Relaxed surfaces of Rh2Zn3Sn2 (P63/mmc)

Miller indices refer to the conventional cell with roughly a = 8.3 Å, c = 8.2 Å. A slab's termination, or an adsorbate's site, needn't be the most stable one. Unless it was free, the lattice is the bulk crystal's, which may come from another functional.

A (0001) slab (16 Rh, 16 Sn and 24 Zn atoms), relaxed in r2SCAN with the first 24 atoms held:
56
Lattice="8.119 0 0 -4.0595 7.0313 0 0 0 30.6094" pbc="T T F"
Zn 2.441 1.409 11.673
Zn 5.679 1.409 11.673
Zn 4.06 4.213 11.673
Rh 0 1.797 13.402
Rh 4.06 2.344 13.402
Sn -1.769 3.666 13.402
Sn 1.769 3.666 13.402
Rh -2.503 6.133 13.402
Rh 2.503 6.133 13.402
Sn 0 6.73 13.402
Zn 2.441 1.409 15.13
Zn 5.679 1.409 15.13
Zn 4.06 4.213 15.13
Sn 0 0 15.479
Zn 0 2.818 15.828
Zn -1.619 5.622 15.828
Zn 1.619 5.622 15.828
Sn 4.06 0.301 17.556
Rh 1.556 0.898 17.556
Rh 6.563 0.898 17.556
Sn 2.29 3.365 17.556
Sn 5.829 3.365 17.556
Rh 0 4.688 17.556
Rh 4.06 5.234 17.556
Sn 0 0 6.98
Zn 0 2.489 7.935
Zn -1.904 5.787 7.935
Zn 1.904 5.787 7.935
Sn 4.06 0.384 9.154
Sn 2.362 3.324 9.154
Sn 5.757 3.324 9.154
Rh 0 4.688 9.152
Rh 1.538 0.888 9.313
Rh 6.581 0.888 9.313
Rh 4.06 5.255 9.313
Zn 0 2.853 10.958
Zn -1.589 5.605 10.958
Zn 1.589 5.605 10.958
Sn 0 0 11.354
Zn 0 2.844 19.281
Zn -1.596 5.609 19.281
Zn 1.596 5.609 19.281
Sn 0 0 19.603
Zn 2.501 1.444 20.026
Zn 5.618 1.444 20.026
Zn 4.06 4.143 20.026
Rh 0 1.796 21.588
Rh -2.505 6.134 21.588
Rh 2.505 6.134 21.588
Rh 4.06 2.344 21.873
Sn -1.696 3.708 21.969
Sn 1.696 3.708 21.969
Sn 0 6.646 21.969
Zn 1.97 1.137 23.007
Zn 6.149 1.137 23.007
Zn 4.06 4.756 23.007

A (0001) slab (32 Rh, 32 Sn and 48 Zn atoms), relaxed in r2SCAN with the first 54 atoms held:
112
Lattice="8.119 0 0 0 14.0626 0 0 0 30.9582" pbc="T T F"
Zn 2.441 1.409 11.673
Zn 5.679 1.409 11.673
Zn 4.06 4.213 11.673
Zn 1.619 8.44 11.673
Zn 6.5 8.44 11.673
Zn 0 11.245 11.673
Rh 0 1.797 13.402
Rh 4.06 2.344 13.402
Sn 1.769 3.666 13.402
Sn 6.35 3.666 13.402
Rh 2.503 6.133 13.402
Rh 5.616 6.133 13.402
Sn 0 6.73 13.402
Rh 4.06 8.828 13.402
Rh 0 9.375 13.402
Sn 2.29 10.697 13.402
Sn 5.829 10.697 13.402
Rh 1.556 13.164 13.402
Rh 6.563 13.164 13.402
Sn 4.06 13.762 13.402
Zn 2.441 1.409 15.13
Zn 5.679 1.409 15.13
Zn 4.06 4.213 15.13
Zn 1.619 8.44 15.13
Zn 6.5 8.44 15.13
Zn 0 11.245 15.13
Sn 0 0 15.479
Sn 4.06 7.031 15.479
Zn 0 2.818 15.828
Zn 1.619 5.622 15.828
Zn 6.5 5.622 15.828
Zn 4.06 9.849 15.828
Zn 2.441 12.654 15.828
Zn 5.679 12.654 15.828
Sn 4.06 0.301 17.556
Rh 1.556 0.898 17.556
Rh 6.563 0.898 17.556
Sn 2.29 3.365 17.556
Sn 5.829 3.365 17.556
Rh 0 4.688 17.556
Rh 4.06 5.234 17.556
Sn 0 7.332 17.556
Rh 2.503 7.93 17.556
Rh 5.616 7.93 17.556
Sn 1.769 10.396 17.556
Sn 6.35 10.396 17.556
Rh 4.06 11.719 17.556
Rh 0 12.266 17.556
Zn 0 2.818 19.285
Zn 1.619 5.622 19.285
Zn 6.5 5.622 19.285
Zn 4.06 9.849 19.285
Zn 2.441 12.654 19.285
Zn 5.679 12.654 19.285
Sn 0 14.055 7.027
Zn 0 2.509 7.926
Zn 2.12 5.878 7.906
Zn 5.999 5.878 7.906
Zn 4.06 9.279 7.977
Zn 2.17 12.814 7.96
Zn 5.949 12.814 7.96
Sn 0 7.457 8.838
Sn 2.343 3.359 9.063
Sn 5.776 3.359 9.063
Rh 0 4.763 9.084
Sn 1.689 10.318 9.113
Sn 6.43 10.318 9.113
Rh 4.06 11.646 9.142
Sn 4.06 0.343 9.199
Rh 1.539 0.913 9.315
Rh 6.58 0.913 9.315
Rh 0 12.262 9.309
Rh 4.06 5.248 9.367
Rh 2.487 7.885 9.359
Rh 5.632 7.885 9.359
Zn 0 2.874 10.9
Zn 1.519 5.68 10.929
Zn 6.6 5.68 10.929
Zn 2.451 12.574 10.944
Zn 5.668 12.574 10.944
Zn 4.06 9.878 10.971
Sn 0 0 11.338
Sn 4.06 7.025 11.357
Sn 0 0.007 19.601
Sn 4.06 7.031 19.621
Zn 2.54 1.351 20.029
Zn 5.579 1.351 20.029
Zn 1.609 8.52 20.015
Zn 6.51 8.52 20.015
Zn 0 11.216 19.988
Zn 4.06 4.157 20.058
Rh 0 1.784 21.591
Rh 2.52 6.119 21.643
Rh 5.599 6.119 21.643
Rh 4.06 8.831 21.649
Rh 1.572 13.209 21.599
Rh 6.547 13.209 21.599
Sn 0 6.688 21.759
Rh 0 9.448 21.817
Sn 2.371 10.775 21.845
Sn 5.748 10.775 21.845
Rh 4.06 2.268 21.874
Sn 1.716 3.673 21.895
Sn 6.403 3.673 21.895
Sn 4.06 13.637 22.12
Zn 4.06 4.523 23.032
Zn 1.889 8.279 22.998
Zn 6.23 8.279 22.998
Zn 0 11.815 22.981
Zn 1.939 1.153 23.053
Zn 6.18 1.153 23.053
Sn 4.06 7.039 23.931

A (10-10) slab (16 Rh, 16 Sn and 24 Zn atoms), relaxed in r2SCAN with the first 24 atoms held:
56
Lattice="8.119 0 0 0 8.3091 0 0 0 28.4026" pbc="T T F"
Zn 4.06 4.503 11.383
Zn 4.06 7.96 11.383
Rh 0 2.077 11.858
Rh 4.06 2.077 12.404
Zn 1.619 0.349 12.792
Zn 6.5 0.349 12.792
Zn 1.619 3.806 12.792
Zn 6.5 3.806 12.792
Rh 2.503 6.232 13.303
Rh 5.616 6.232 13.303
Sn 0 6.232 13.9
Sn 4.06 0 14.201
Sn 4.06 4.155 14.201
Sn 0 2.077 14.502
Rh 2.503 2.077 15.1
Rh 5.616 2.077 15.1
Zn 1.619 4.503 15.61
Zn 6.5 4.503 15.61
Zn 1.619 7.96 15.61
Zn 6.5 7.96 15.61
Rh 4.06 6.232 15.998
Rh 0 6.232 16.545
Zn 4.06 0.349 17.019
Zn 4.06 3.806 17.019
Sn 0 4.066 7.132
Sn 4.06 2.236 7.342
Rh 1.613 2.16 8.117
Rh 6.506 2.16 8.117
Zn 2.517 4.59 8.466
Zn 5.603 4.59 8.466
Zn 2.651 8.068 8.464
Zn 5.468 8.068 8.464
Zn 0 0.244 8.597
Rh 0 6.02 8.964
Rh 4.06 6.254 9.52
Zn 0 3.622 9.867
Sn 2.28 1.955 10.55
Sn 5.839 1.955 10.55
Sn 1.743 6.338 10.794
Sn 6.376 6.338 10.794
Sn 1.743 2.184 17.608
Sn 6.376 2.184 17.608
Sn 2.28 6.109 17.852
Sn 5.839 6.109 17.852
Zn 0 7.776 18.536
Rh 4.06 2.099 18.882
Rh 0 1.866 19.438
Zn 0 4.399 19.806
Zn 2.517 0.436 19.937
Zn 5.603 0.436 19.937
Zn 2.651 3.914 19.939
Zn 5.468 3.914 19.939
Rh 1.613 6.314 20.286
Rh 6.506 6.314 20.286
Sn 4.06 6.39 21.061
Sn 0 8.22 21.271

A (10-11) slab (32 Rh, 32 Sn and 48 Zn atoms), relaxed in r2SCAN with the first 46 atoms held:
112
Lattice="11.6172 0 0 -5.6742 15.2144 0 0 0 25.0748" pbc="T T F"
Zn -0.748 4.054 10.612
Zn -3.585 11.661 10.612
Zn 3.988 4.092 10.704
Zn 2.856 7.126 10.704
Zn 1.151 11.699 10.704
Zn 0.019 14.733 10.704
Zn 10.371 1.263 11.237
Zn 8.665 5.836 11.237
Zn 7.534 8.87 11.237
Zn 5.828 13.444 11.237
Sn 1.62 2.492 11.31
Sn 0.019 6.784 11.31
Sn -1.217 10.1 11.31
Sn -2.818 14.392 11.31
Sn 5.828 6.506 11.425
Sn 2.991 14.113 11.425
Rh 7.429 1.11 11.881
Rh 6.341 4.026 11.881
Rh 4.592 8.717 11.881
Rh 3.504 11.633 11.881
Zn 4.487 1.673 12.23
Zn 1.65 9.281 12.23
Sn 8.914 3.325 12.537
Sn 6.077 10.932 12.537
Zn 1.725 4.976 12.845
Zn -1.112 12.583 12.845
Rh -0.129 2.624 13.193
Rh -1.217 5.54 13.193
Rh -2.967 10.231 13.193
Rh -4.054 13.147 13.193
Sn 0.384 0.143 13.65
Sn -2.453 7.75 13.65
Zn 9.164 0.813 13.838
Sn 4.592 4.157 13.764
Zn 7.458 5.386 13.838
Sn 3.355 7.472 13.764
Zn 6.327 8.42 13.838
Sn 1.754 11.764 13.764
Zn 4.621 12.993 13.838
Sn 0.518 15.079 13.764
Zn 2.224 2.557 14.371
Zn 0.518 7.131 14.371
Zn -0.613 10.165 14.371
Zn -2.319 14.738 14.371
Zn 6.959 2.596 14.463
Zn 4.122 10.203 14.463
Zn 5.82 2.152 6.832
Sn 2.933 1.118 7.101
Zn 0.376 8.796 7.369
Sn 0.231 13.099 7.623
Sn 3.252 5.521 7.677
Rh 5.27 0.233 8.237
Rh 4.164 3.265 8.244
Sn 9.275 5.42 8.272
Rh 2.441 7.786 8.328
Rh 1.237 10.923 8.317
Zn 0.314 6.342 8.384
Sn 7.596 9.484 8.371
Zn -1.329 10.566 8.43
Zn 7.822 0.086 8.539
Sn 10.214 2.021 8.503
Zn 1.414 2.992 8.463
Sn 6.243 12.859 8.479
Zn -2.654 13.911 8.464
Zn 3.118 12.656 8.615
Zn 6.154 4.91 8.66
Zn 5.028 7.754 8.72
Zn 0.908 0.376 9.302
Rh 7.401 7.007 9.377
Zn -1.846 7.977 9.417
Rh 4.479 14.685 9.367
Sn 3.284 9.912 9.631
Sn 6.061 2.23 9.812
Rh 3.282 1.226 9.945
Rh 8.44 3.525 9.886
Rh 5.813 10.656 9.917
Rh 0.515 8.851 9.984
Rh 1.663 4.936 10.121
Rh -1.192 12.574 10.125
Rh 4.566 1.683 14.95
Rh 1.712 9.321 14.954
Rh 2.86 5.406 15.091
Rh 0.093 13.03 15.13
Rh 9.178 3.601 15.158
Rh 6.551 10.732 15.189
Sn -2.686 12.027 15.263
Sn 0.091 4.344 15.444
Zn 5.22 6.279 15.658
Rh 7.591 7.25 15.698
Rh 4.839 14.786 15.708
Zn 2.467 13.881 15.772
Zn -1.653 6.503 16.355
Zn -2.779 9.347 16.415
Zn 0.257 1.601 16.46
Zn -4.448 14.171 16.536
Zn 6.029 0.345 16.611
Sn 8.749 1.398 16.596
Zn 4.704 3.691 16.645
Zn 1.961 11.265 16.612
Sn 4.778 12.235 16.571
Sn 7.396 4.773 16.704
Rh 0.934 6.471 16.747
Zn 3.06 7.915 16.691
Rh 2.138 3.333 16.757
Sn 5.717 8.837 16.803
Rh -0.79 10.992 16.831
Rh -1.895 14.024 16.838
Sn 0.123 8.736 17.398
Sn 3.143 1.158 17.451
Zn 2.998 5.46 17.706
Sn 0.441 13.138 17.974
Zn -2.445 12.105 18.243

A (10-13) slab (40 Rh, 40 Sn and 60 Zn atoms), relaxed in r2SCAN with the first 61 atoms held:
140
Lattice="8.119 0 0 4.0595 22.6714 0 0 0 28.6415" pbc="T T F"
Zn 5.679 20.613 11.552
Zn 10.56 20.613 11.552
Sn 8.119 19.175 11.744
Zn 5.679 17.736 11.936
Zn 10.56 17.736 11.936
Rh 2.503 12.707 12.059
Rh 5.616 12.707 12.059
Zn 2.441 5.751 12.191
Zn 5.679 5.751 12.191
Sn 2.29 0.676 12.333
Sn 5.829 0.676 12.333
Zn 8.119 7.318 12.324
Sn 8.119 12.151 12.278
Rh 4.06 22.117 12.817
Sn 8.119 4.568 13.032
Rh 4.06 10.2 13.047
Zn 4.06 15.127 12.963
Rh 8.119 21.608 13.018
Zn 8.119 16.681 13.101
Rh 8.119 9.691 13.247
Zn 8.119 1.818 13.741
Sn 2.29 8.46 13.732
Sn 5.829 8.46 13.732
Sn 4.06 19.656 13.787
Zn 2.441 3.385 13.873
Zn 5.679 3.385 13.873
Rh 6.563 19.1 14.006
Rh 9.675 19.1 14.006
Zn 6.5 14.071 14.129
Zn 9.738 14.071 14.129
Sn 4.06 12.633 14.321
Zn 6.5 11.194 14.513
Zn 9.738 11.194 14.513
Rh 1.556 6.165 14.636
Rh 6.563 6.165 14.636
Zn 5.679 21.88 14.768
Zn 10.56 21.88 14.768
Zn 4.06 0.776 14.901
Sn 4.06 5.609 14.855
Sn 5.829 16.805 14.91
Sn 10.409 16.805 14.91
Rh 8.119 15.575 15.394
Zn 8.119 8.585 15.54
Rh 8.119 3.657 15.623
Rh 4.06 15.066 15.595
Sn 8.119 20.697 15.609
Zn 4.06 10.138 15.678
Rh 4.06 3.149 15.824
Sn 1.769 1.918 16.309
Sn 6.35 1.918 16.309
Zn 8.119 17.947 16.318
Sn 8.119 13.114 16.364
Zn 5.679 19.514 16.45
Zn 10.56 19.514 16.45
Rh 2.503 12.558 16.583
Rh 5.616 12.558 16.583
Zn 2.441 7.529 16.706
Zn 5.679 7.529 16.706
Sn 8.119 6.091 16.898
Zn 2.441 4.652 17.09
Zn 5.679 4.652 17.09
Zn 8.119 19.944 7.749
Rh 8.119 0.615 8.163
Sn 8.119 9.875 8.17
Sn 5.75 21.408 8.236
Sn 10.488 21.408 8.236
Rh 8.119 22.526 8.179
Zn 4.06 7.802 8.251
Sn 8.119 3.12 8.88
Rh 2.434 9.546 9.038
Rh 5.685 9.546 9.038
Zn 6.134 16.907 9.021
Zn 10.104 16.907 9.021
Zn 2.425 1.428 9.296
Zn 5.694 1.428 9.296
Zn 2.262 4.467 9.409
Zn 5.857 4.467 9.409
Sn 4.06 18.766 9.415
Sn 1.658 7.181 9.593
Sn 6.461 7.181 9.593
Rh 6.559 19.312 9.582
Rh 9.679 19.312 9.582
Zn 6.831 11.815 9.761
Zn 9.407 11.815 9.761
Rh 4.06 6.02 10.182
Zn 4.06 13.835 10.224
Sn 4.06 11.161 10.332
Zn 8.119 21.631 10.401
Rh 8.119 5.404 10.482
Zn 8.119 0.73 10.61
Rh 4.06 16.301 10.571
Rh 8.119 16.793 10.574
Sn 6.394 14.954 11.009
Sn 9.844 14.954 11.009
Zn 4.06 8.372 11.139
Sn 4.06 3.512 11.305
Rh 1.531 2.929 11.395
Rh 6.588 2.929 11.395
Zn 6.454 9.787 11.385
Zn 9.784 9.787 11.385
Rh 6.592 22.323 17.231
Rh 9.646 22.323 17.231
Zn 6.445 15.466 17.253
Zn 9.793 15.466 17.253
Sn 4.06 21.743 17.334
Sn 6.399 10.277 17.512
Sn 9.839 10.277 17.512
Zn 4.06 16.877 17.51
Zn 4.06 1.832 18.017
Rh 4.06 8.975 18.025
Rh 8.119 8.474 18.139
Rh 8.119 19.851 18.163
Zn 8.119 3.623 18.277
Sn 4.06 14.087 18.321
Zn 4.06 11.416 18.407
Rh 4.06 19.23 18.457
Zn 6.833 13.452 18.875
Zn 9.405 13.452 18.875
Sn 4.06 6.395 19.022
Sn 6.464 18.07 19.05
Sn 9.774 18.07 19.05
Rh 1.531 5.936 19.121
Rh 6.588 5.936 19.121
Zn 5.849 20.782 19.228
Zn 10.389 20.782 19.228
Zn 1.656 1.089 19.311
Zn 6.463 1.089 19.311
Zn 2.191 8.425 19.583
Zn 5.928 8.425 19.583
Rh 5.683 15.71 19.606
Rh 10.555 15.71 19.606
Sn 8.119 22.093 19.773
Sn 2.345 3.773 20.395
Sn 5.774 3.773 20.395
Zn 4.06 17.458 20.392
Rh 4.06 1.927 20.463
Rh 8.119 2.586 20.475
Sn 8.119 15.381 20.483
Sn 8.119 7.732 20.907
Zn 8.119 5.055 21
